Relaxed structures: Pm-3m Ti3InN(100) on F-43m SiC(110)

3 cells of Ti3InN(100) on 4 of SiC(110), with [011] along [1-10]; the film is strained by +4.1% and −1.8% in the plane and −1.1% along its normal. The learned potential PET-MAD placed the film on the substrate, for up to three pairs of terminations. DFT then relaxed up to 6 Å on each side of the interface, with the rest of the substrate held and the rest of the film rigid, and the same atoms of each slab alone.

The interface (48 C, 9 In, 9 N, 48 Si and 27 Ti atoms), relaxed in r2SCAN+rVV10:
141
Lattice="-6.1523 0 0 -3.0762 -8.7007 0 0 0 43.2" pbc="T T F"
C -6.155 -7.572 6.913
C -3.079 -7.572 6.913
C -6.155 -3.221 6.913
C -3.079 -3.221 6.913
Si -7.694 -6.748 7.151
Si -4.618 -6.748 7.151
Si -4.618 -2.398 7.151
Si -1.542 -2.398 7.151
Si -6.154 -8.698 8.382
Si -3.077 -8.698 8.382
C -7.692 -5.41 8.42
C -4.616 -5.41 8.42
Si -6.153 -4.348 8.382
Si -3.077 -4.348 8.382
C -4.616 -1.059 8.42
C -1.54 -1.059 8.42
C -6.154 -7.616 9.964
C -3.078 -7.616 9.964
Si -7.692 -6.528 9.991
Si -4.616 -6.528 9.991
C -6.154 -3.266 9.964
C -3.078 -3.266 9.964
Si -4.616 -2.178 9.991
Si -1.539 -2.178 9.991
Si -6.153 -8.698 11.505
Si -3.077 -8.698 11.505
C -7.692 -5.434 11.509
C -4.616 -5.434 11.509
Si -6.153 -4.348 11.505
Si -3.077 -4.348 11.505
C -4.616 -1.084 11.509
C -1.54 -1.084 11.509
C -6.152 -7.613 13.043
C -3.076 -7.613 13.043
Si -7.69 -6.526 13.043
Si -4.614 -6.526 13.043
C -6.152 -3.263 13.043
C -3.076 -3.263 13.043
Si -4.614 -2.175 13.043
Si -1.538 -2.175 13.043
C -7.69 -5.438 14.582
C -4.614 -5.438 14.582
Si -6.152 -4.35 14.582
Si -3.076 -4.35 14.582
C -4.614 -1.088 14.582
C -1.538 -1.088 14.582
Si -3.076 0 14.582
Si 0 0 14.582
C -6.152 -7.613 16.12
C -3.076 -7.613 16.12
Si -7.69 -6.526 16.12
Si -4.614 -6.526 16.12
C -6.152 -3.263 16.12
C -3.076 -3.263 16.12
Si -4.614 -2.175 16.12
Si -1.538 -2.175 16.12
C -7.69 -5.438 17.658
C -4.614 -5.438 17.658
Si -6.152 -4.35 17.658
Si -3.076 -4.35 17.658
C -4.614 -1.088 17.658
C -1.538 -1.088 17.658
Si -3.076 0 17.658
Si 0 0 17.658
C -6.153 -7.614 19.207
C -3.076 -7.613 19.198
Si -7.69 -6.528 19.203
Si -4.614 -6.528 19.202
C -6.153 -3.259 19.189
C -3.076 -3.261 19.186
Si -4.614 -2.17 19.199
Si -1.539 -2.169 19.199
Si -3.076 -8.695 20.742
C -7.689 -5.443 20.745
C -4.615 -5.443 20.744
Si -6.153 -4.354 20.717
Si -3.076 -4.355 20.712
C -4.616 -1.083 20.743
C -1.537 -1.082 20.743
Si -6.153 -8.696 20.755
C -6.154 -3.265 22.241
C -3.075 -3.258 22.222
C -6.153 -7.582 22.326
C -3.076 -7.584 22.284
Si -7.697 -6.503 22.319
Si -4.608 -6.503 22.317
Si -4.618 -2.188 22.28
Si -1.535 -2.184 22.28
Si -6.156 -4.428 23.712
Si -3.076 -4.372 23.705
C -4.603 -1.108 23.779
C -1.547 -1.097 23.777
Si -3.077 -0.061 23.784
Si -6.149 -0.02 23.783
C -7.7 -5.441 23.876
C -4.61 -5.434 23.866
N -6.159 -8.044 25.491
Ti -4.648 -6.566 25.746
Ti -1.506 -3.86 25.706
Ti -4.646 -3.813 25.687
Ti -7.73 -6.608 25.759
Ti -4.649 -0.891 25.846
Ti -1.504 -0.898 25.837
N -6.16 -2.336 26.145
N -3.101 -5.268 26.17
Ti -6.166 -8.106 27.893
In -3.093 -8.12 27.94
In -6.175 -5.251 27.926
In -3.086 -2.324 27.908
Ti -3.103 -5.203 28.094
Ti -6.159 -2.38 28.078
N -6.174 -8.146 30.02
Ti -7.699 -6.702 30.046
Ti -4.651 -6.704 30.043
Ti -4.619 -0.882 30.029
Ti -1.567 -0.88 30.029
N -3.097 -5.26 30.111
Ti -4.634 -3.788 30.079
Ti -1.558 -3.788 30.071
N -6.171 -2.32 30.102
Ti -6.174 -8.143 32.118
In -3.098 -8.142 32.127
In -6.174 -5.241 32.127
Ti -3.098 -5.243 32.118
Ti -6.174 -2.342 32.118
In -3.098 -2.341 32.127
N -6.18 -8.143 34.137
N -3.104 -5.243 34.137
N -6.18 -2.342 34.137
Ti -7.715 -6.689 34.237
Ti -4.64 -6.693 34.235
Ti -4.638 -3.789 34.237
Ti -1.564 -3.793 34.235
Ti -4.64 -0.893 34.235
Ti -1.562 -0.889 34.237
Ti -6.175 -8.14 36.158
Ti -3.099 -5.24 36.158
Ti -6.175 -2.34 36.158
In -3.1 -8.14 36.315
In -6.176 -5.24 36.315
In -3.1 -2.34 36.315

The strained slab of Pm-3m Ti3InN(100) alone (9 In, 9 N and 27 Ti atoms), relaxed in r2SCAN+rVV10:
45
Lattice="-6.1523 0 0 -3.0762 -8.7007 0 0 0 24" pbc="T T F"
N -6.17 -8.173 6.765
N -3.094 -5.273 6.765
N -6.17 -2.373 6.765
Ti -7.709 -6.723 7.024
Ti -4.632 -6.723 7.035
Ti -4.633 -3.822 7.024
Ti -1.556 -3.822 7.034
Ti -4.632 -0.922 7.034
Ti -1.557 -0.922 7.024
Ti -6.17 -8.174 8.953
In -3.095 -8.174 8.958
In -6.171 -5.273 8.958
Ti -3.094 -5.273 8.953
Ti -6.17 -2.374 8.953
In -3.095 -2.373 8.958
N -6.17 -8.174 10.997
Ti -7.708 -6.724 11.014
Ti -4.633 -6.723 11.003
N -3.094 -5.274 10.997
Ti -4.632 -3.824 11.014
Ti -1.557 -3.823 11.003
N -6.17 -2.374 10.997
Ti -4.633 -0.923 11.003
Ti -1.556 -0.924 11.014
Ti -6.172 -8.174 13.052
In -3.096 -8.173 13.061
In -6.172 -5.272 13.061
Ti -3.095 -5.274 13.052
Ti -6.172 -2.374 13.052
In -3.096 -2.372 13.061
N -6.178 -8.174 15.07
N -3.102 -5.274 15.07
N -6.178 -2.373 15.07
Ti -7.713 -6.72 15.171
Ti -4.638 -6.724 15.168
Ti -4.636 -3.82 15.171
Ti -1.562 -3.824 15.168
Ti -4.638 -0.924 15.168
Ti -1.56 -0.919 15.171
Ti -6.173 -8.171 17.092
Ti -3.097 -5.271 17.092
Ti -6.173 -2.371 17.092
In -3.098 -8.171 17.248
In -6.174 -5.271 17.248
In -3.098 -2.371 17.248

The interface (48 C, 9 In, 9 N, 48 Si and 27 Ti atoms), relaxed in r2SCAN+rVV10:
141
Lattice="-6.1523 0 0 -3.0762 -8.7007 0 0 0 43.2" pbc="T T F"
C -6.155 -7.572 6.912
C -3.079 -7.572 6.912
C -6.155 -3.221 6.912
C -3.079 -3.221 6.912
Si -7.694 -6.748 7.149
Si -4.618 -6.748 7.149
Si -4.618 -2.398 7.149
Si -1.542 -2.398 7.149
Si -6.154 -8.698 8.381
Si -3.077 -8.698 8.381
C -7.692 -5.41 8.419
C -4.616 -5.41 8.419
Si -6.153 -4.348 8.381
Si -3.077 -4.348 8.381
C -4.616 -1.059 8.419
C -1.54 -1.059 8.419
C -6.154 -7.616 9.963
C -3.078 -7.616 9.963
Si -7.692 -6.528 9.989
Si -4.616 -6.528 9.989
C -6.154 -3.266 9.963
C -3.078 -3.266 9.963
Si -4.616 -2.178 9.989
Si -1.539 -2.178 9.989
Si -6.153 -8.698 11.504
Si -3.077 -8.698 11.504
C -7.692 -5.434 11.508
C -4.616 -5.434 11.508
Si -6.153 -4.348 11.504
Si -3.077 -4.348 11.504
C -4.616 -1.084 11.508
C -1.54 -1.084 11.508
C -6.152 -7.613 13.042
C -3.076 -7.613 13.042
Si -7.69 -6.526 13.042
Si -4.614 -6.526 13.042
C -6.152 -3.263 13.042
C -3.076 -3.263 13.042
Si -4.614 -2.175 13.042
Si -1.538 -2.175 13.042
C -7.69 -5.438 14.58
C -4.614 -5.438 14.58
Si -6.152 -4.35 14.58
Si -3.076 -4.35 14.58
C -4.614 -1.088 14.58
C -1.538 -1.088 14.58
Si -3.076 0 14.58
Si 0 0 14.58
C -6.152 -7.613 16.119
C -3.076 -7.613 16.119
Si -7.69 -6.526 16.119
Si -4.614 -6.526 16.119
C -6.152 -3.263 16.119
C -3.076 -3.263 16.119
Si -4.614 -2.175 16.119
Si -1.538 -2.175 16.119
C -7.69 -5.438 17.657
C -4.614 -5.438 17.657
Si -6.152 -4.35 17.657
Si -3.076 -4.35 17.657
C -4.614 -1.088 17.657
C -1.538 -1.088 17.657
Si -3.076 0 17.657
Si 0 0 17.657
C -6.153 -7.608 19.192
C -3.077 -7.608 19.193
Si -7.691 -6.523 19.195
Si -4.615 -6.52 19.2
C -6.153 -3.261 19.195
C -3.077 -3.261 19.195
Si -4.615 -2.174 19.193
Si -1.539 -2.171 19.204
Si -9.222 -8.693 20.728
Si -6.162 -8.693 20.728
C -7.692 -5.44 20.736
Si -6.162 -4.351 20.731
Si -3.07 -4.351 20.731
C -4.616 -1.085 20.723
C -1.54 -1.066 20.745
C -4.616 -5.439 20.751
C -6.172 -7.61 22.274
C -3.062 -7.611 22.274
Si -4.617 -6.556 22.298
Si -7.693 -6.509 22.296
C -6.173 -3.22 22.251
C -3.062 -3.219 22.25
Si -4.617 -2.182 22.26
Si -1.542 -2.124 22.305
C -4.616 -5.4 23.738
Si -6.147 -4.362 23.724
Si -3.085 -4.361 23.723
C -7.692 -5.399 23.792
C -4.617 -1.196 23.814
Si -6.092 -0.062 23.765
Si -3.143 -0.061 23.763
C -1.542 -1.003 23.86
Ti -4.619 -8.162 25.819
Ti -4.638 -2.288 25.75
In -1.569 -2.27 25.796
In -7.695 -7.941 25.945
Ti -7.696 -5.08 25.885
In -4.622 -5.304 26.02
N -4.627 -8.085 27.93
N -4.627 -2.256 27.884
Ti -6.169 -0.865 27.903
Ti -3.089 -0.864 27.903
Ti -6.171 -6.6 28.002
Ti -3.078 -6.603 28.002
N -7.704 -5.144 27.969
Ti -6.159 -3.691 27.997
Ti -3.103 -3.697 27.997
In -7.705 -8.074 30.008
Ti -4.628 -8.077 30.013
Ti -7.709 -5.168 30.03
In -4.63 -5.156 30.027
In -1.557 -2.256 30.015
Ti -4.635 -2.245 29.991
N -4.635 -8.056 32.062
Ti -6.173 -6.606 32.081
Ti -3.095 -6.611 32.079
N -7.711 -5.156 32.062
Ti -6.171 -3.71 32.079
Ti -3.097 -3.705 32.081
N -4.635 -2.256 32.062
Ti -6.173 -0.805 32.081
Ti -3.095 -0.81 32.079
In -7.704 -8.057 34.124
Ti -4.631 -8.058 34.133
Ti -7.707 -5.158 34.133
In -4.628 -5.157 34.124
Ti -4.631 -2.258 34.133
In -1.552 -2.257 34.124
Ti -6.163 -6.613 36.083
Ti -3.091 -6.61 36.085
Ti -6.168 -3.709 36.085
Ti -3.087 -3.712 36.083
Ti -6.163 -0.812 36.083
Ti -3.091 -0.809 36.085
N -4.626 -8.062 36.327
N -7.702 -5.161 36.327
N -4.626 -2.261 36.327

The strained slab of Pm-3m Ti3InN(100) alone (9 In, 9 N and 27 Ti atoms), relaxed in r2SCAN+rVV10:
45
Lattice="-6.1523 0 0 -3.0762 -8.7007 0 0 0 24" pbc="T T F"
In -7.72 -8.012 6.742
In -4.644 -5.112 6.742
In -1.568 -2.211 6.742
Ti -4.642 -8.012 6.893
Ti -7.718 -5.111 6.893
Ti -4.642 -2.211 6.893
N -4.644 -8.012 8.881
Ti -6.182 -6.562 8.931
Ti -3.106 -6.562 8.93
N -7.72 -5.112 8.881
Ti -6.182 -3.662 8.93
Ti -3.106 -3.662 8.931
N -4.644 -2.212 8.881
Ti -6.182 -0.761 8.931
Ti -3.106 -0.762 8.93
Ti -4.645 -8.012 10.937
Ti -7.721 -5.112 10.937
Ti -4.645 -2.212 10.937
In -7.72 -8.012 10.954
In -4.644 -5.112 10.954
In -1.568 -2.212 10.954
N -4.646 -8.011 12.986
Ti -6.184 -6.56 13.005
Ti -3.106 -6.565 13.003
N -7.722 -5.111 12.986
Ti -6.182 -3.665 13.003
Ti -3.108 -3.66 13.005
N -4.646 -2.21 12.986
Ti -6.184 -0.759 13.005
Ti -3.106 -0.765 13.003
In -7.715 -8.012 15.048
In -4.639 -5.111 15.048
In -1.563 -2.211 15.048
Ti -4.642 -8.013 15.057
Ti -7.718 -5.113 15.057
Ti -4.642 -2.212 15.057
Ti -6.174 -6.567 17.007
Ti -3.102 -6.564 17.009
Ti -6.179 -3.664 17.009
Ti -3.098 -3.667 17.007
Ti -6.174 -0.767 17.007
Ti -3.102 -0.764 17.009
N -4.637 -8.016 17.251
N -7.713 -5.116 17.251
N -4.637 -2.215 17.251
